Relaxed structures from a DFT study of one W atom on free-standing monolayer 1H-TaS2 with two S vacancies, one in each face and as close as they can be

They can include metastable forms and reference structures, such as a clean host or a free molecule. Learned potentials proposed many of the starting structures, and made any amorphous part.

A slab (S30Ta16W, net moment 2 μB), relaxed in rev-vdW-DF2:
47
Lattice="13.3021 0 0 -6.6511 11.52 0 0 0 17" pbc="T T F"
S -3.097 11.394 6.7
S 1.542 3.077 6.833
S -4.959 8.636 6.881
S 4.87 8.64 6.917
S 6.764 0.026 7.034
S 5.04 2.941 6.987
S 3.317 5.756 7.049
S -1.633 8.604 7.024
S 8.378 2.893 7.115
S -0.053 5.779 7.091
S 6.693 5.764 7.071
S 9.936 5.755 7.128
S 1.653 8.627 7.065
S 10.123 0.033 7.155
S 11.674 2.766 7.188
Ta 2.044 1.09 8.015
Ta 6.627 9.449 8.342
Ta 5.014 0.99 8.502
Ta 3.332 3.769 8.541
Ta -3.312 9.613 8.493
Ta 6.663 3.841 8.637
Ta -0.009 3.859 8.648
Ta 1.649 6.697 8.63
Ta 5.01 6.729 8.577
Ta 8.262 6.848 8.64
Ta -0.012 9.619 8.602
Ta 3.302 9.605 8.621
Ta 8.346 0.961 8.67
Ta 9.996 3.863 8.711
Ta -1.71 6.747 8.66
Ta 11.702 0.932 8.869
W -5.756 11.403 9.906
S 3.329 0.034 10.019
S 1.569 2.608 10.033
S 4.961 2.875 10.137
S 3.323 5.7 10.134
S 5.023 8.687 10.086
S 6.623 0.029 10.155
S 8.317 2.892 10.228
S -0.03 5.759 10.215
S 6.64 5.796 10.179
S 9.912 5.829 10.225
S 1.639 8.639 10.181
S -1.72 8.712 10.155
S -5.07 8.95 10.193
S -1.629 2.867 10.3
S 3.367 11.485 10.281

A slab (S30Ta16W, net moment 2 μB), relaxed in rev-vdW-DF2:
47
Lattice="13.3021 0 0 -6.6511 11.52 0 0 0 17" pbc="T T F"
S -1.649 3.128 6.695
S 3.23 11.292 6.822
S 1.664 2.852 6.914
S -3.244 11.415 6.927
S 8.239 2.882 6.985
S 0.038 5.776 7.035
S 9.917 5.832 7.032
S 0.026 11.484 7.05
S 4.968 2.897 7.08
S 3.363 5.703 7.137
S 6.618 5.799 7.123
S -1.628 8.625 7.064
S 1.702 8.56 7.086
S 8.232 8.738 7.146
S 5.101 8.715 7.194
Ta 11.339 1.212 8.001
Ta 1.813 0.948 8.387
Ta 8.392 0.984 8.532
Ta 0.004 3.806 8.503
Ta 9.949 3.833 8.491
Ta 5.002 0.951 8.58
Ta 6.653 3.828 8.639
Ta -1.645 6.69 8.602
Ta -3.305 9.551 8.616
Ta 0.062 9.565 8.629
Ta 3.339 9.559 8.646
Ta 3.248 3.722 8.65
Ta 1.674 6.656 8.669
Ta 4.969 6.71 8.716
Ta 8.322 6.737 8.668
Ta 6.679 9.664 8.876
W -0.382 0.8 9.908
S 10.277 0.039 10.032
S 11.609 2.851 10.013
S 8.345 2.843 10.127
S 9.985 5.702 10.147
S -3.341 11.505 10.099
S 0.08 11.518 10.131
S 1.437 2.608 10.212
S 4.975 2.836 10.181
S -0.016 5.653 10.157
S 3.314 5.651 10.23
S 6.656 5.746 10.224
S -1.632 8.608 10.178
S 1.704 8.601 10.223
S -4.959 8.672 10.287
S 5.008 8.665 10.305

A slab (S30Ta16W, net moment 2 μB), relaxed in rev-vdW-DF2:
47
Lattice="13.3021 0 0 -6.6511 11.52 0 0 0 17" pbc="T T F"
S -4.759 8.525 6.697
S 4.759 8.667 6.83
S 3.34 -0.001 6.888
S 1.609 3 6.921
S 6.627 5.702 6.983
S 10.015 5.668 7.031
S 3.329 5.789 7.048
S -1.612 8.653 7.026
S 6.638 0.059 7.129
S 8.339 2.836 7.117
S 5.008 2.86 7.073
S 0.012 5.796 7.065
S 1.624 8.698 7.093
S 10.099 0.049 7.192
S 11.689 2.757 7.157
Ta 6.733 9.223 8.009
Ta 1.777 1.076 8.353
Ta 8.304 6.699 8.499
Ta 5.059 6.769 8.538
Ta -3.329 9.605 8.494
Ta 4.854 0.96 8.643
Ta 3.332 3.84 8.577
Ta -0.013 3.88 8.622
Ta 6.659 3.85 8.637
Ta -1.68 6.737 8.601
Ta 1.682 6.762 8.631
Ta 3.31 9.619 8.649
Ta 8.306 0.952 8.713
Ta 9.995 3.833 8.67
Ta -0.044 9.649 8.661
Ta 11.701 0.943 8.875
W -6.107 10.813 9.907
S 8.29 8.637 10.015
S 5.184 8.878 10.033
S 1.645 2.851 10.089
S 3.383 5.815 10.135
S 6.646 5.807 10.137
S 6.562 0.042 10.227
S 4.957 2.891 10.179
S 8.309 2.892 10.229
S -0.006 5.803 10.182
S 9.94 5.792 10.155
S -1.75 8.672 10.153
S 1.653 8.687 10.215
S -3.638 11.455 10.199
S 10.008 -0.001 10.303
S -1.61 2.885 10.284

A slab (S30Ta16W, net moment 3 μB), relaxed in rev-vdW-DF2:
47
Lattice="13.3021 0 0 -6.6511 11.52 0 0 0 17" pbc="T T F"
S 4.738 8.514 6.7
S -4.747 8.662 6.818
S 9.999 0.011 6.916
S -1.638 3.005 6.932
S 3.282 5.666 7.012
S 6.669 5.688 6.961
S -3.332 5.797 7.03
S 6.673 0.059 7.134
S 1.6 2.747 7.139
S 4.951 2.823 7.129
S 8.29 2.843 7.083
S -0.03 5.804 7.057
S 1.612 8.641 7.051
S -1.62 8.696 7.093
S 3.191 0.051 7.189
Ta 6.572 9.189 7.983
Ta 11.582 1.095 8.384
Ta 4.998 6.665 8.487
Ta 8.237 6.749 8.526
Ta 3.329 9.628 8.503
Ta 8.448 0.936 8.648
Ta 0.033 3.887 8.609
Ta 6.643 3.867 8.633
Ta 9.952 3.878 8.578
Ta 1.675 6.684 8.608
Ta -1.697 6.763 8.631
Ta -3.307 9.627 8.642
Ta 4.995 0.931 8.717
Ta 3.281 3.849 8.66
Ta 0.04 9.646 8.67
Ta 1.576 0.946 8.868
W 6.166 10.765 9.891
S 5.01 8.619 9.996
S 8.113 8.865 10.028
S -1.659 2.879 10.08
S 6.65 5.803 10.137
S 9.909 5.824 10.145
S 1.748 8.658 10.147
S 6.744 0.043 10.234
S 4.979 2.883 10.211
S 8.337 2.88 10.171
S -0.016 5.806 10.186
S 3.368 5.786 10.162
S -1.662 8.678 10.216
S 3.682 11.461 10.21
S 1.607 2.88 10.283
S -3.374 11.514 10.3

A slab (S30Ta16W, net moment 2 μB), relaxed in rev-vdW-DF2:
47
Lattice="13.3021 0 0 -6.6511 11.52 0 0 0 17" pbc="T T F"
S -1.644 3.138 6.744
S -4.753 8.526 6.742
S 8.278 2.849 6.936
S -3.288 5.782 6.863
S 0.012 5.797 6.917
S 6.604 5.757 6.94
S -1.626 8.637 6.921
S 1.602 8.608 6.938
S 3.192 0.001 6.967
S 6.682 0.018 6.964
S 1.588 2.758 6.974
S 4.933 2.852 6.984
S 3.349 5.78 6.968
S 5.07 8.893 7.071
S 3.584 11.466 7.069
Ta 1.435 0.819 8.478
Ta 4.964 0.905 8.513
Ta 11.292 1.68 8.489
Ta 6.659 3.848 8.519
Ta 0.03 3.93 8.502
Ta 3.262 3.851 8.516
Ta 9.835 3.988 8.497
Ta 8.377 6.526 8.5
Ta -1.647 6.736 8.51
Ta 1.643 6.657 8.534
Ta 7.105 8.95 8.486
Ta -3.241 9.59 8.504
Ta -0.064 9.629 8.533
Ta 8.312 0.982 8.556
Ta 4.998 6.711 8.56
Ta 3.091 9.468 8.582
W 5.418 10.81 8.807
S 1.566 2.734 10.029
S 4.926 2.847 10.048
S -3.489 11.512 10.035
S 6.646 0.021 10.106
S 8.278 2.882 10.106
S 3.333 5.747 10.107
S 6.633 5.737 10.106
S -3.284 5.781 10.144
S -0.008 5.775 10.114
S -1.654 8.631 10.109
S 5.043 8.779 10.124
S 3.47 11.498 10.126
S 1.554 8.581 10.156
S -1.65 3.104 10.258
S -4.785 8.54 10.256

A slab (S30Ta16W, net moment 2 μB), relaxed in rev-vdW-DF2:
47
Lattice="13.3021 0 0 -6.6511 11.52 0 0 0 17" pbc="T T F"
S 1.635 2.842 6.696
S -3.352 11.476 6.715
S 4.987 2.878 6.776
S 0.037 5.738 6.778
S 3.398 5.819 6.766
S 6.665 5.789 6.818
S -1.636 8.623 6.823
S 1.726 8.704 6.843
S 5.097 8.973 6.783
S 6.689 0.021 6.852
S 8.343 2.866 6.873
S 10.001 5.683 6.865
S -4.996 8.652 6.897
S 9.967 0.036 6.99
S 11.734 2.597 6.964
W 5.748 11.47 7.092
Ta 1.605 0.893 8.13
Ta 4.963 0.939 8.335
Ta 3.309 3.857 8.281
Ta 1.711 6.738 8.328
Ta 5.034 6.842 8.346
Ta 0.026 3.838 8.352
Ta 6.646 3.84 8.362
Ta -1.625 6.679 8.369
Ta 8.316 6.702 8.418
Ta -3.295 9.608 8.386
Ta 0.013 9.603 8.399
Ta 8.286 0.987 8.512
Ta 9.974 3.754 8.469
Ta 3.344 9.605 8.493
Ta 6.729 9.483 8.599
Ta 11.25 1.094 9.004
S 1.638 2.74 9.805
S 3.186 0.017 9.859
S 4.92 2.886 9.877
S 0.072 5.761 9.908
S 3.378 5.752 9.861
S 6.607 5.766 9.918
S -1.65 8.61 9.935
S 6.542 0.012 9.973
S 8.255 2.941 10.02
S -3.299 5.749 9.952
S 1.65 8.594 9.961
S -4.879 8.613 10.067
S 5.006 8.654 10.076
S -1.529 3.075 10.18
S 3.099 11.375 10.304

A slab (S30Ta16W, net moment 3 μB), relaxed in rev-vdW-DF2:
47
Lattice="13.3021 0 0 -6.6511 11.52 0 0 0 17" pbc="T T F"
S 3.261 0.002 6.7
S 1.598 2.887 6.719
S 6.733 0.049 6.764
S 4.967 2.888 6.791
S 8.326 2.883 6.83
S -0.029 5.812 6.816
S 3.359 5.791 6.837
S -1.674 8.684 6.783
S 3.676 11.463 6.788
S 11.632 2.887 6.918
S 6.638 5.808 6.863
S 9.896 5.83 6.85
S 1.734 8.658 6.852
S 4.999 8.622 7.007
S 8.102 8.864 6.968
W 6.17 10.759 7.11
Ta 1.557 0.956 8.138
Ta 4.983 0.935 8.283
Ta 3.27 3.858 8.343
Ta 0.028 9.652 8.328
Ta 8.437 0.937 8.351
Ta 0.024 3.888 8.393
Ta 6.633 3.874 8.367
Ta 9.941 3.888 8.42
Ta 1.666 6.682 8.393
Ta -1.712 6.765 8.367
Ta -3.322 9.635 8.357
Ta 4.986 6.666 8.516
Ta 8.225 6.752 8.474
Ta 3.317 9.634 8.493
Ta 11.584 1.099 8.607
Ta 6.564 9.189 9.022
S 3.177 0.057 9.81
S 6.662 0.064 9.865
S 1.591 2.755 9.866
S 4.94 2.827 9.871
S 8.28 2.846 9.914
S -0.044 5.811 9.942
S 1.599 8.644 9.946
S -1.632 8.702 9.903
S 3.271 5.671 9.994
S 6.658 5.692 10.041
S -3.343 5.802 9.972
S 9.997 0.018 10.076
S -1.654 3.008 10.064
S -4.755 8.667 10.184
S 4.724 8.521 10.3
